Relaxed surfaces of Ag2CdSiO4 (I-4)

Miller indices refer to the conventional cell with roughly a = 5.9 Å, c = 6.4 Å. A slab's termination, or an adsorbate's site, needn't be the most stable one. Unless it was free, the lattice is the bulk crystal's, which may come from another functional.

A (100) slab (6 Ag, 3 Cd, 12 O and 3 Si atoms), relaxed in r2SCAN with the first 8 atoms held:
24
Lattice="5.8367 0 0 0 6.243 0 0 0 22.248" pbc="T T F"
O 0.692 0.554 6.034
O 4.939 2.858 6.064
Ag 5.783 4.788 6.164
Si 5.662 1.672 6.92
Ag 2.857 3.32 6.97
Cd 2.568 0.464 7.061
O 4.529 0.822 7.755
O 0.95 2.309 7.963
O 2.015 5.335 8.669
O 3.879 3.453 9.147
Ag 0.048 5.96 9.519
Si 2.928 4.598 9.829
Ag 2.792 1.522 9.906
Cd 0.06 3.069 9.918
O 3.943 5.654 10.569
O 1.871 3.912 10.862
O 5.126 2.157 11.815
O 1.626 0.751 11.907
Cd 3.595 0.234 12.561
Ag 3.182 3.102 12.645
Si 0.462 1.501 12.793
O 5.458 0.324 13.62
Ag 0.379 4.587 13.554
O 1.17 2.651 13.703

A (100) slab with OH added as an adsorbate (6 Ag, 3 Cd, 1 H, 13 O and 3 Si atoms, net moment 1 μB), relaxed in r2SCAN with the first 8 atoms held:
26
Lattice="5.8367 0 0 0 6.243 0 0 0 22.248" pbc="T T F"
O 0.692 0.554 6.034
O 4.939 2.858 6.064
Ag 5.783 4.788 6.164
Si 5.662 1.672 6.92
Ag 2.857 3.32 6.97
Cd 2.568 0.464 7.061
O 4.529 0.822 7.755
O 0.95 2.309 7.963
O 2.004 5.459 8.758
O 3.924 3.597 9.079
Ag 0.11 6.131 9.745
Si 2.957 4.672 9.847
Ag 3.124 1.555 9.875
Cd 0.124 3.217 9.852
O 3.943 5.705 10.656
O 1.928 3.933 10.872
O 5.08 2.244 11.674
O 1.576 0.839 11.905
Ag 3.02 2.623 12.611
Si 0.307 1.543 12.707
Cd 3.303 5.981 12.753
O 5.331 0.416 13.55
O 1.064 2.702 13.612
Ag 0.31 4.684 13.565
O 3.796 4.199 13.902
H 3.426 4.134 14.793

A (100) slab with O added as an adsorbate (6 Ag, 3 Cd, 13 O and 3 Si atoms, net moment 2 μB), relaxed in r2SCAN with the first 8 atoms held:
25
Lattice="5.8367 0 0 0 6.243 0 0 0 22.248" pbc="T T F"
O 0.692 0.554 6.034
O 4.939 2.858 6.064
Ag 5.783 4.788 6.164
Si 5.662 1.672 6.92
Ag 2.857 3.32 6.97
Cd 2.568 0.464 7.061
O 4.529 0.822 7.755
O 0.95 2.309 7.963
O 2.004 5.375 8.707
O 3.947 3.562 9.115
Ag 0.055 5.99 9.549
Si 2.962 4.652 9.84
Ag 3.1 1.567 9.903
Cd 0.155 3.123 9.907
O 3.94 5.74 10.584
O 1.952 3.947 10.911
O 5.141 2.17 11.733
O 1.745 0.931 12.009
Ag 3.09 2.637 12.716
Cd 3.373 5.905 12.724
Si 0.379 1.494 12.773
O 5.427 0.301 13.546
Ag 0.215 4.551 13.645
O 1.023 2.659 13.745
O 3.919 4.154 13.833

A (100) slab with O2H added as an adsorbate (6 Ag, 3 Cd, 1 H, 14 O and 3 Si atoms, net moment 1 μB), relaxed in r2SCAN with the first 8 atoms held:
27
Lattice="5.8367 0 0 0 6.243 0 0 0 22.248" pbc="T T F"
O 0.692 0.554 6.034
O 4.939 2.858 6.064
Ag 5.783 4.788 6.164
Si 5.662 1.672 6.92
Ag 2.857 3.32 6.97
Cd 2.568 0.464 7.061
O 4.529 0.822 7.755
O 0.95 2.309 7.963
O 2.003 5.431 8.741
O 3.899 3.549 9.118
Ag 0.048 6.024 9.624
Ag 3.005 1.537 9.904
Cd 0.084 3.114 9.896
Si 2.929 4.646 9.853
O 3.924 5.691 10.641
O 1.886 3.913 10.864
O 5.094 2.213 11.774
O 1.6 0.832 12.008
Ag 3.038 2.736 12.596
Cd 3.449 6.125 12.734
Si 0.351 1.554 12.816
O 5.38 0.436 13.688
O 1.09 2.731 13.7
Ag 0.308 4.695 13.761
O 3.746 4.29 14.019
O 2.843 4.583 15.106
H 2.645 3.689 15.433

A (100) slab with O2H added as an adsorbate (6 Ag, 3 Cd, 1 H, 14 O and 3 Si atoms, net moment 1 μB), relaxed in r2SCAN with the first 8 atoms held:
27
Lattice="5.8367 0 0 0 6.243 0 0 0 22.248" pbc="T T F"
O 0.692 0.554 6.034
O 4.939 2.858 6.064
Ag 5.783 4.788 6.164
Si 5.662 1.672 6.92
Ag 2.857 3.32 6.97
Cd 2.568 0.464 7.061
O 4.529 0.822 7.755
O 0.95 2.309 7.963
O 1.977 5.298 8.621
O 3.947 3.561 9.114
Ag 0.103 6.15 9.638
Si 2.933 4.651 9.789
Ag 3.001 1.601 9.876
Cd 0.118 3.195 9.885
O 3.875 5.768 10.531
O 1.918 3.958 10.871
O 1.276 0.777 11.671
O 4.932 2.354 11.79
Cd 3.14 6.188 12.513
Si 0.191 1.498 12.674
Ag 3.023 2.793 12.741
O 5.203 0.311 13.48
Ag 0.292 4.564 13.468
O 1.032 2.56 13.599
O 2.964 4.702 14.191
H 4.424 5.757 14.775
O 3.921 4.981 15.153

A (100) slab with O2H added as an adsorbate (6 Ag, 3 Cd, 1 H, 14 O and 3 Si atoms, net moment 1 μB), relaxed in r2SCAN with the first 8 atoms held:
27
Lattice="5.8367 0 0 0 6.243 0 0 0 22.248" pbc="T T F"
O 0.692 0.554 6.034
O 4.939 2.858 6.064
Ag 5.783 4.788 6.164
Si 5.662 1.672 6.92
Ag 2.857 3.32 6.97
Cd 2.568 0.464 7.061
O 4.529 0.822 7.755
O 0.95 2.309 7.963
O 1.987 5.267 8.595
O 3.996 3.58 9.096
Ag 0.128 6.182 9.629
Si 2.963 4.652 9.763
Ag 3.052 1.623 9.871
Cd 0.148 3.208 9.893
O 3.883 5.788 10.505
O 1.967 3.946 10.856
O 1.292 0.786 11.65
O 4.955 2.365 11.797
Cd 3.155 6.206 12.488
Si 0.214 1.497 12.67
Ag 3.053 2.814 12.769
Ag 0.32 4.554 13.416
O 5.221 0.297 13.458
O 1.055 2.543 13.612
O 2.98 4.771 14.22
H 4.434 5.836 14.767
O 3.857 5.143 15.21

A (100) slab (12 Ag, 6 Cd, 24 O and 6 Si atoms), relaxed in r2SCAN+rVV10 with the first 16 atoms held:
48
Lattice="5.8185 0 0 0 6.1814 0 0 0 30.9526" pbc="T T F"
O 4.931 2.491 13.019
O 1.003 0.6 13.134
Cd 2.909 0 14.022
Si 0 1.545 14.022
Ag 2.909 3.091 14.022
Ag 0 4.636 14.022
O 4.815 0.6 14.909
O 0.888 2.491 15.025
O 2.022 5.582 15.928
O 3.912 3.69 16.043
Ag 0 0 16.931
Ag 2.909 1.545 16.931
Cd 0 3.091 16.931
Si 2.909 4.636 16.931
O 1.906 3.69 17.819
O 3.797 5.582 17.934
O 0.576 0.58 7.325
O 4.774 2.866 7.413
Ag 5.653 4.769 7.486
Si 5.513 1.662 8.221
Ag 2.721 3.458 8.275
Cd 2.406 0.565 8.489
O 4.406 0.803 9.076
O 0.852 2.268 9.259
O 1.766 5.303 10.003
O 3.78 3.621 10.409
Ag 5.717 6.175 11.038
Cd 5.796 3.173 11.067
Si 2.753 4.655 11.14
Ag 2.951 1.652 11.374
O 3.632 5.755 11.979
O 1.765 3.84 12.166
O 1.145 0.749 18.787
O 5.095 2.664 18.973
Ag 5.777 4.742 19.578
Si 0.156 1.565 19.813
Cd 2.932 0.082 19.885
Ag 3.011 3.084 19.915
O 4.948 0.53 20.544
O 1.143 2.212 20.95
O 2.058 5.358 21.694
O 4.321 3.894 21.877
Cd 0.503 3.656 22.463
Ag 0.188 0.367 22.677
Si 3.215 4.753 22.732
Ag 3.075 1.678 23.467
O 3.954 5.957 23.54
O 2.333 3.67 23.627

A (001) slab (24 Ag, 12 Cd, 48 O and 12 Si atoms), relaxed in r2SCAN+rVV10 with the first 36 atoms held:
96
Lattice="8.2286 0 0 0 8.2286 0 0 0 32.9441" pbc="T T F"
Ag 0 0 13.381
Cd 4.114 0 13.381
Cd 0 4.114 13.381
Ag 4.114 4.114 13.381
O 6.09 0.72 13.981
O 6.253 3.394 13.981
O 1.975 4.834 13.981
O 2.139 7.508 13.981
Ag 2.057 2.057 14.927
Si 6.171 2.057 14.927
Si 2.057 6.171 14.927
Ag 6.171 6.171 14.927
O 7.508 1.975 15.872
O 4.834 2.139 15.872
O 3.394 6.09 15.872
O 0.72 6.253 15.872
Cd 0 0 16.472
Ag 4.114 0 16.472
Ag 0 4.114 16.472
Cd 4.114 4.114 16.472
O 1.975 0.72 17.072
O 2.139 3.394 17.072
O 6.09 4.834 17.072
O 6.253 7.508 17.072
Si 2.057 2.057 18.017
Ag 6.171 2.057 18.017
Ag 2.057 6.171 18.017
Si 6.171 6.171 18.017
O 3.394 1.975 18.963
O 0.72 2.139 18.963
O 7.508 6.09 18.963
O 4.834 6.253 18.963
Ag 0 0 19.563
Cd 4.114 0 19.563
Cd 0 4.114 19.563
Ag 4.114 4.114 19.563
O 5.921 0.879 7.427
O 2.308 7.349 7.427
Ag 0 0 7.459
Cd 4.114 0 7.631
O 5.868 3.605 7.918
O 2.361 4.624 7.918
Ag 1.037 3.061 8.304
Ag 7.192 5.168 8.304
Si 6.148 2.12 8.511
Si 2.08 6.109 8.511
O 7.697 1.82 9.031
O 0.532 6.409 9.031
Cd 4.114 4.114 9.611
O 5.054 1.983 9.733
O 3.175 6.245 9.733
Cd 0 0 10.423
Ag 4.114 0 10.514
Ag 0 4.114 10.604
O 1.974 0.748 10.795
O 6.255 7.481 10.795
O 2.258 3.476 10.878
O 5.97 4.753 10.878
Si 2.007 2.098 11.728
Si 6.222 6.131 11.728
Ag 5.958 2.252 11.804
Ag 2.271 5.977 11.804
O 0.521 2.179 12.456
O 7.708 6.05 12.456
O 3.18 1.95 12.882
O 5.049 6.279 12.882
O 6.283 3.155 20.075
O 1.945 5.073 20.075
O 6.092 0.481 20.45
O 2.136 7.748 20.45
Si 6.235 1.945 21.198
Ag 1.996 1.986 21.177
Ag 6.232 6.242 21.177
Si 1.994 6.283 21.198
O 7.623 1.95 22.072
O 4.892 2.143 22.117
O 3.337 6.085 22.117
O 0.605 6.278 22.072
Ag 4.114 0 22.384
Ag 0 4.114 22.427
Cd 4.114 4.114 22.639
Cd 0 0 22.977
O 2.168 3.076 23.192
O 6.061 5.153 23.192
O 1.93 0.479 23.904
O 6.299 7.749 23.904
Si 2.073 2.021 24.456
Si 6.155 6.208 24.456
Ag 5.113 1.07 24.756
Ag 3.115 7.159 24.756
Cd 0 4.114 25.307
O 3.424 2.181 25.392
O 0.745 2.301 25.353
O 7.483 5.928 25.353
O 4.805 6.048 25.392
Ag 4.114 4.114 25.507
